Relaxed crystal structures

Sr4SnO5 (I4/mmm), relaxed in r2SCAN:
{"group": "I4/mmm", "cell": {"a": 8.672, "c": 5.029}, "sites": [["Sr", "8i", 0.296, 0, 0], ["Sn", "2b", 0, 0, 0.5], ["O", "2a", 0, 0, 0], ["O", "8j", 0.1969, 0.5, 0]]}

Sr4SnO5 (P1), relaxed in r2SCAN:
{"group": "P1", "cell": {"a": 5.257, "b": 6.307, "c": 6.258, "alpha": 80.49, "beta": 65.38, "gamma": 65.4}, "sites": [["Sn", "1a", 0.033, 0.066, 0.978], ["Sr", "1a", 0.8458, 0.6399, 0.7982], ["Sr", "1a", 0.66, 0.2183, 0.5904], ["Sr", "1a", 0.4524, 0.8272, 0.3953], ["Sr", "1a", 0.2538, 0.437, 0.1841], ["O", "1a", 0.1599, 0.2231, 0.6061], ["O", "1a", 0.7697, 0.4199, 0.1841], ["O", "1a", 0.4186, 0.0351, 0.9978], ["O", "1a", 0.9593, 0.8108, 0.4153], ["O", "1a", 0.3858, 0.6014, 0.7771]]}

Sr4SnO5 (P21/c), relaxed in r2SCAN:
{"group": "P2_1/a", "cell": {"a": 5.339, "b": 5.342, "c": 48.357, "beta": 90.01}, "sites": [["Sr", "4e", 0.2501, 0, 0.0269], ["O", "4e", 0.7501, 1, 0.0254], ["Sn", "4e", 0.7502, 0, 0.0702], ["O", "4e", 0.9294, 0.3207, 0.0702], ["O", "4e", 0.571, 0.6793, 0.0702], ["Sr", "4e", 0.2503, 1, 0.1137], ["O", "4e", 0.7503, 0, 0.115], ["Sr", "4e", 0.7505, 0, 0.1668], ["O", "4e", 0.2505, 0, 0.1667], ["Sr", "4e", 0.2506, 0, 0.2191], ["O", "4e", 0.7506, 0, 0.2191], ["Sr", "4e", 0.7507, 0.0001, 0.2715], ["O", "4e", 0.2507, 0, 0.2716], ["Sr", "4e", 0.2507, -0.0006, 0.324], ["O", "4e", 0.7507, -0.0002, 0.3238], ["Sr", "4e", 0.7508, 0.0025, 0.3763], ["O", "4e", 0.2507, 0.0007, 0.3768], ["Sr", "4e", 0.2507, -0.0113, 0.4289], ["O", "4e", 0.7507, -0.0065, 0.4272], ["Sn", "4e", 0.7505, 0.0844, 0.479]]}

Sr4SnO5 (P-1), relaxed in r2SCAN:
{"group": "P-1", "cell": {"a": 5.247, "b": 7.246, "c": 9.739, "alpha": 79.2, "beta": 73.58, "gamma": 90.03}, "sites": [["Sn", "2i", -0.0357, 0.2341, 0.0568], ["O", "2i", 0.3666, 0.245, 0.0055], ["O", "2i", 0.903, 0.9769, 0.2225], ["O", "2i", 0.9046, 0.4126, 0.2167], ["Sr", "2i", 0.4081, 0.9512, 0.192], ["Sr", "2i", 0.4063, 0.449, 0.1959], ["Sr", "2i", 0.7928, 0.1479, 0.422], ["Sr", "2i", 0.8065, 0.6512, 0.389], ["O", "2i", 0.3078, 0.1604, 0.3992], ["O", "2i", 0.3065, 0.6483, 0.3858]]}

Sr4SnO5 (P-1), relaxed in r2SCAN:
{"group": "P-1", "cell": {"a": 6.307, "b": 6.308, "c": 31.035, "alpha": 88.04, "beta": 93.9, "gamma": 120}, "sites": [["Sr", "1a", 0, 0, 0], ["Sn", "2i", 0.3395, 0.6666, 0.0186], ["O", "2i", 0.3149, 0.9385, 0.0555], ["O", "2i", 0.0799, 0.3575, 0.0555], ["O", "2i", 0.6608, 0.7035, 0.0555], ["Sr", "2i", 0.7072, 0.0139, 0.1023], ["Sr", "2i", 0.0201, 0.6587, 0.1023], ["Sr", "2i", 0.3753, 0.3268, 0.1023], ["O", "2i", 0.0501, -0.0003, 0.1499], ["O", "2i", 0.3839, 0.6664, 0.1515], ["O", "2i", 0.717, 0.333, 0.1507], ["Sr", "2i", 0.4139, 0.0074, 0.1991], ["Sr", "2i", 0.7268, 0.6522, 0.1991], ["Sr", "2i", 0.0588, 0.3394, 0.1991], ["O", "2i", 0.119, 0.7278, 0.2459], ["O", "2i", 0.3541, 0.3085, 0.2459], ["O", "2i", 0.7734, 0.9627, 0.2459], ["Sn", "2i", 0.0945, -0.0003, 0.2828], ["Sr", "2i", 0.4344, 0.6666, 0.3015], ["Sn", "2i", 0.7732, 0.3324, 0.3198], ["O", "2i", 0.7475, 0.6041, 0.3566], ["O", "2i", 0.5139, 0.0234, 0.3568], ["O", "2i", 0.0949, 0.3708, 0.3568], ["Sr", "2i", 0.8111, -0.0044, 0.4038], ["Sr", "2i", 0.1392, 0.6826, 0.4032], ["Sr", "2i", 0.452, 0.3231, 0.4033], ["O", "2i", 0.151, 0, 0.4526], ["O", "2i", 0.4834, 0.6665, 0.4511], ["O", "2i", 0.817, 0.3333, 0.4518], ["Sr", "1f", 0.5, 0, 0.5], ["Sr", "2i", 0.8326, 0.6622, 0.5]]}

Sr4SnO5 (Cm), relaxed in r2SCAN:
{"group": "Cm", "cell": {"a": 7.24, "b": 7.408, "c": 25.727, "beta": 91.15}, "sites": [["Sn", "2a", 0.003, 0, 0.001], ["Sr", "2a", 0.5021, 0, -0.0009], ["O", "4b", 0.2005, 0.2035, -0.0004], ["Sr", "4b", 0.2483, 0.2503, 0.0991], ["O", "2a", 0.4995, 0, 0.0999], ["O", "2a", 0.0026, 0, 0.0838], ["Sn", "2a", -0.0037, 0, 0.2012], ["Sr", "2a", 0.4943, 0, 0.1986], ["O", "4b", 0.1939, 0.2035, 0.1998], ["Sr", "4b", 0.2399, 0.25, 0.299], ["O", "2a", 0.4914, 0, 0.3], ["O", "2a", -0.0083, 0, 0.2835], ["Sn", "2a", -0.0118, 0, 0.4018], ["Sr", "2a", 0.4875, 0, 0.3984], ["O", "4b", 0.1856, 0.2028, 0.3997], ["Sr", "4b", 0.2343, 0.2487, 0.4986], ["O", "2a", 0.4876, 0, 0.4988], ["O", "2a", -0.0157, 0, 0.4846], ["Sn", "2a", -0.0125, 0, 0.6042], ["Sr", "2a", 0.4878, 0, 0.5976], ["O", "4b", 0.181, 0.2009, 0.5975], ["Sr", "4b", 0.2458, 0.25, 0.6968], ["O", "2a", 0.4969, 0, 0.695], ["O", "2a", 0.0001, 0, 0.6902], ["Sr", "2a", 0.0039, 0, 0.7964], ["Sr", "2a", 0.502, 0, 0.7991], ["O", "4b", 0.2525, 0.2515, 0.7932], ["Sr", "4b", 0.2593, 0.2518, 0.9007], ["O", "2a", 0.509, 0, 0.8992], ["O", "2a", 0.022, 0, 0.8867]]}

Sr4SnO5 (P21), relaxed in r2SCAN:
{"group": "P2_1", "cell": {"a": 5.178, "b": 10.366, "c": 25.612, "beta": 90.85}, "sites": [["Sr", "2a", 0.0018, 0.0046, 0.996], ["Sr", "2a", 0.4956, 0.2543, -0.0007], ["O", "2a", 0.5021, 0.0039, 0.9964], ["O", "2a", -0.0051, 0.2547, -0.0013], ["Sr", "2a", 0.509, 0.0041, 0.1005], ["Sr", "2a", -0.0008, 0.2432, 0.1002], ["O", "2a", 0.4985, 0.2549, 0.1007], ["O", "2a", 0.0187, 0.0083, 0.0885], ["Sn", "2a", 0.0037, -0.0035, 0.2027], ["Sr", "2a", 0.4853, 0.2479, 0.1995], ["O", "2a", 0.4041, 0.0009, 0.2003], ["O", "2a", -0.035, 0.1951, 0.1981], ["Sr", "2a", 0.5065, -0.0004, 0.3012], ["Sr", "2a", -0.0053, 0.2475, 0.2972], ["O", "2a", 0.4946, 0.2517, 0.299], ["O", "2a", 0.0112, 0.0006, 0.2854], ["Sn", "2a", -0.0005, -0.0049, 0.4017], ["Sr", "2a", 0.4795, 0.2484, 0.3985], ["O", "2a", 0.4006, -0.0006, 0.3997], ["O", "2a", -0.038, 0.1937, 0.3951], ["Sr", "2a", 0.4985, -0.001, 0.5007], ["Sr", "2a", -0.0123, 0.2477, 0.4964], ["O", "2a", 0.488, 0.2501, 0.4985], ["O", "2a", 0.0003, 0.0003, 0.4837], ["Sn", "2a", -0.0094, -0.0046, 0.6024], ["Sr", "2a", 0.472, 0.2485, 0.5984], ["O", "2a", 0.3914, -0.0006, 0.6001], ["O", "2a", -0.0452, 0.1935, 0.5952], ["Sr", "2a", 0.4878, 0, 0.7009], ["Sr", "2a", -0.0194, 0.2483, 0.6969], ["O", "2a", 0.4812, 0.2503, 0.6985], ["O", "2a", -0.0115, -0.0001, 0.6849], ["Sn", "2a", -0.0165, -0.0009, 0.8069], ["Sr", "2a", 0.4692, 0.2532, 0.7987], ["O", "2a", 0.3776, 0.0007, 0.7994], ["O", "2a", -0.0517, 0.1945, 0.7967], ["Sr", "2a", 0.4933, 0.0044, 0.8976], ["Sr", "2a", -0.013, 0.2661, 0.8971], ["O", "2a", 0.4878, 0.255, 0.8977], ["O", "2a", -0.002, 0.0082, 0.8929]]}

Sr4SnO5 (P21/m), relaxed in r2SCAN:
{"group": "P2_1/m", "cell": {"a": 7.24, "b": 7.414, "c": 25.697, "beta": 90.38}, "sites": [["Sr", "2e", 0.2487, 0.25, 0.996], ["Sr", "2e", 0.7509, 0.25, -0.0002], ["O", "2a", 0, 0, 0], ["O", "2b", 0.5, 0, 0], ["Sr", "4f", 0.0092, 0.0093, 0.102], ["Sr", "4f", 0.4941, 0.0075, 0.1002], ["Sr", "4f", -0.0066, -0.0011, 0.2992], ["Sr", "4f", 0.4926, 0.0021, 0.3006], ["Sr", "2c", 0, 0, 0.5], ["Sr", "2d", 0.5, 0, 0.5], ["O", "2e", 0.7519, 0.25, 0.1013], ["O", "2e", 0.7426, 0.25, 0.2999], ["O", "2e", 0.7534, 0.25, 0.4998], ["O", "2e", 0.7529, 0.25, 0.6998], ["O", "2e", 0.748, 0.25, 0.8986], ["O", "2e", 0.2609, 0.25, 0.0882], ["Sn", "2e", 0.2421, 0.25, 0.2015], ["Sr", "2e", 0.7418, 0.25, 0.2], ["O", "4f", 0.4406, 0.0478, 0.1998], ["O", "2e", 0.2332, 0.25, 0.2838], ["Sn", "2e", 0.2476, 0.25, 0.4002], ["Sr", "2e", 0.7497, 0.25, 0.3997], ["O", "4f", 0.0491, 0.0467, 0.3976], ["O", "2e", 0.2585, 0.25, 0.4819], ["Sn", "2e", 0.2535, 0.25, 0.6018], ["Sr", "2e", 0.7527, 0.25, 0.5999], ["O", "4f", 0.4507, 0.0471, 0.5979], ["O", "2e", 0.2517, 0.25, 0.6841], ["Sn", "2e", 0.2534, 0.25, 0.8087], ["Sr", "2e", 0.7509, 0.25, 0.7999], ["O", "4f", 0.0601, 0.0492, 0.7993], ["O", "2e", 0.2409, 0.25, 0.8944]]}

Sr4SnO5 (P4/nmm), relaxed in r2SCAN:
{"group": "P4/nmm", "origin": 2, "cell": {"a": 3.673, "c": 104.894}, "sites": [["Sn", "2c", 0.25, 0.25, 0.9867], ["O", "4f", 0.75, 0.25, 0.0246], ["Sn", "2c", 0.25, 0.25, 0.036], ["Sn", "2c", 0.25, 0.25, 0.9376], ["O", "4f", 0.75, 0.25, 0.0738], ["Sn", "2c", 0.25, 0.25, 0.0852], ["Sr", "2c", 0.25, 0.25, 0.1203], ["O", "2c", 0.25, 0.25, 0.1444], ["Sr", "2c", 0.25, 0.25, 0.1691], ["O", "2c", 0.25, 0.25, 0.1936], ["Sr", "2c", 0.25, 0.25, 0.2181], ["O", "2c", 0.25, 0.25, 0.2427], ["Sr", "2c", 0.25, 0.25, 0.2672], ["O", "2c", 0.25, 0.25, 0.2917], ["Sr", "2c", 0.25, 0.25, 0.3162], ["O", "2c", 0.25, 0.25, 0.3407], ["Sr", "2c", 0.25, 0.25, 0.3652], ["O", "2c", 0.25, 0.25, 0.3897], ["Sr", "2c", 0.25, 0.25, 0.4142], ["O", "2c", 0.25, 0.25, 0.4387], ["Sr", "2c", 0.25, 0.25, 0.4632], ["O", "2c", 0.25, 0.25, 0.4877], ["Sr", "2c", 0.25, 0.25, 0.5123], ["O", "2c", 0.25, 0.25, 0.5368], ["Sr", "2c", 0.25, 0.25, 0.5613], ["O", "2c", 0.25, 0.25, 0.5858], ["Sr", "2c", 0.25, 0.25, 0.6103], ["O", "2c", 0.25, 0.25, 0.6348], ["Sr", "2c", 0.25, 0.25, 0.6593], ["O", "2c", 0.25, 0.25, 0.6838], ["Sr", "2c", 0.25, 0.25, 0.7083], ["O", "2c", 0.25, 0.25, 0.7328], ["Sr", "2c", 0.25, 0.25, 0.7573], ["O", "2c", 0.25, 0.25, 0.7818], ["Sr", "2c", 0.25, 0.25, 0.8064], ["O", "2c", 0.25, 0.25, 0.8308], ["Sr", "2c", 0.25, 0.25, 0.8554], ["O", "2c", 0.25, 0.25, 0.8791]]}

Sr3SnO4 (Pca21), relaxed in r2SCAN:
{"group": "Pca2_1", "cell": {"a": 6.852, "b": 7.004, "c": 11.793}, "sites": [["O", "4a", 0.7355, 0.744, 0], ["Sr", "4a", 0.7001, 0.8282, 0.3003], ["Sr", "4a", 0.4431, 0.9433, 0.0408], ["Sr", "4a", 0.0499, 0.5668, 0.0393], ["Sn", "4a", 0.6946, 0.3255, 0.2948], ["O", "4a", 0.8736, 0.3445, 0.1583], ["O", "4a", 0.5368, 0.1206, 0.2115], ["O", "4a", 0.8449, 0.1464, 0.4023]]}

Sr4SnO5 (Cm), relaxed in r2SCAN:
{"group": "Cm", "cell": {"a": 7.221, "b": 7.371, "c": 51.758, "beta": 90.14}, "sites": [["Sn", "2a", 0.005, 0, 0], ["Sr", "2a", 0.5108, 0, 0.0002], ["O", "4b", 0.2064, 0.2024, 0.0005], ["Sr", "4b", 0.2457, 0.2442, 0.0498], ["O", "2a", 0.5016, 0, 0.0505], ["O", "2a", 0.9793, 0, 0.0408], ["Sn", "2a", 1.0146, 0, 0.0998], ["Sr", "2a", 0.5134, 0, 0.0998], ["O", "4b", 0.8145, 0.2036, 0.1007], ["Sr", "4b", 0.2803, 0.2556, 0.1497], ["O", "2a", 0.5246, 0, 0.1507], ["O", "2a", 0.0485, 0, 0.14], ["Sn", "2a", 0.0144, 0, 0.1997], ["Sr", "2a", 0.515, 0, 0.1997], ["O", "4b", 0.2143, 0.2038, 0.2008], ["Sr", "4b", 0.2494, 0.2445, 0.2496], ["O", "2a", 0.5052, 0, 0.2508], ["O", "2a", 0.9803, 0, 0.2399], ["Sn", "2a", 1.0168, 0, 0.2997], ["Sr", "2a", 0.5164, 0, 0.2997], ["O", "4b", 0.817, 0.2038, 0.3008], ["Sr", "4b", 0.2838, 0.2555, 0.3496], ["O", "2a", 0.5281, 0, 0.3508], ["O", "2a", 0.0526, 0, 0.3398], ["Sn", "2a", 0.0184, 0, 0.3997], ["Sr", "2a", 0.5187, 0, 0.3997], ["O", "4b", 0.2182, 0.2038, 0.4008], ["Sr", "4b", 0.2532, 0.2445, 0.4496], ["O", "2a", 0.5089, 0, 0.4507], ["O", "2a", 0.9844, 0, 0.4399], ["Sn", "2a", 1.0202, 0, 0.4998], ["Sr", "2a", 0.5201, 0, 0.4996], ["O", "4b", 0.8207, 0.2039, 0.5007], ["Sr", "4b", 0.2869, 0.2554, 0.5495], ["O", "2a", 0.5316, 0, 0.5504], ["O", "2a", 0.054, 0, 0.5401], ["Sn", "2a", 0.0233, 0, 0.6001], ["Sr", "2a", 0.5219, 0, 0.5994], ["O", "4b", 0.2218, 0.204, 0.6002], ["Sr", "4b", 0.2599, 0.2463, 0.6492], ["O", "2a", 0.5133, 0, 0.6494], ["O", "2a", 0.9986, 0, 0.6409], ["Sn", "2a", 1.0198, 0, 0.7017], ["Sr", "2a", 0.521, 0, 0.6986], ["O", "4b", 0.8257, 0.2021, 0.6986], ["Sr", "4b", 0.2718, 0.2505, 0.748], ["O", "2a", 0.5199, 0, 0.7467], ["O", "2a", 1.0191, 0, 0.7444], ["Sr", "2a", 0.0229, 0, 0.7988], ["Sr", "2a", 0.5226, 0, 0.7987], ["O", "4b", 0.2732, 0.2505, 0.7957], ["Sr", "4b", 0.2739, 0.2505, 0.8492], ["O", "2a", 0.5232, 0, 0.8467], ["O", "2a", 0.0245, 0, 0.8455], ["Sr", "2a", 0.0255, 0, 0.8984], ["Sr", "2a", 0.5231, 0, 0.9003], ["O", "4b", 0.2747, 0.252, 0.8967], ["Sr", "4b", 0.2743, 0.2518, 0.9509], ["O", "2a", 0.524, 0, 0.9499], ["O", "2a", 0.0408, 0, 0.9432]]}

Sr4SnO5 (P21/c), relaxed in r2SCAN:
{"group": "P2_1/c", "cell": {"a": 31.064, "b": 7.363, "c": 6.35, "beta": 93.25}, "sites": [["Sr", "4e", 0.0478, 0.1254, 0.0962], ["Sr", "4e", 0.0478, 0.6248, 0.097], ["Sr", "4e", 0.143, 0.623, 0.7897], ["Sr", "4e", 0.1439, 0.1256, 0.7901], ["Sr", "4e", 0.2378, 0.6384, 0.4792], ["Sr", "4e", 0.2407, 0.1331, 0.4844], ["Sr", "4e", 0.3438, 0.5976, 0.1232], ["Sr", "4e", 0.4432, 0.6265, 0.4686], ["Sn", "4e", 0.3289, 0.0923, 0.1105], ["Sn", "4e", 0.4573, 0.1241, 0.4954], ["O", "4e", 0, 0.6249, 0.7501], ["O", "4e", 0.0956, 0.125, 0.4433], ["O", "4e", 0.0956, 0.6245, 0.4432], ["O", "4e", 0.1916, 0.1215, 0.1386], ["O", "4e", 0.1909, 0.6206, 0.1346], ["O", "4e", 0.2823, 0.0939, 0.8486], ["O", "4e", 0.2888, 0.5878, 0.7932], ["O", "4e", 0.3645, 0.6089, 0.4964], ["O", "4e", 0.4211, 0.576, 0.102], ["O", "4e", 0.488, 0.5644, 0.7994]]}
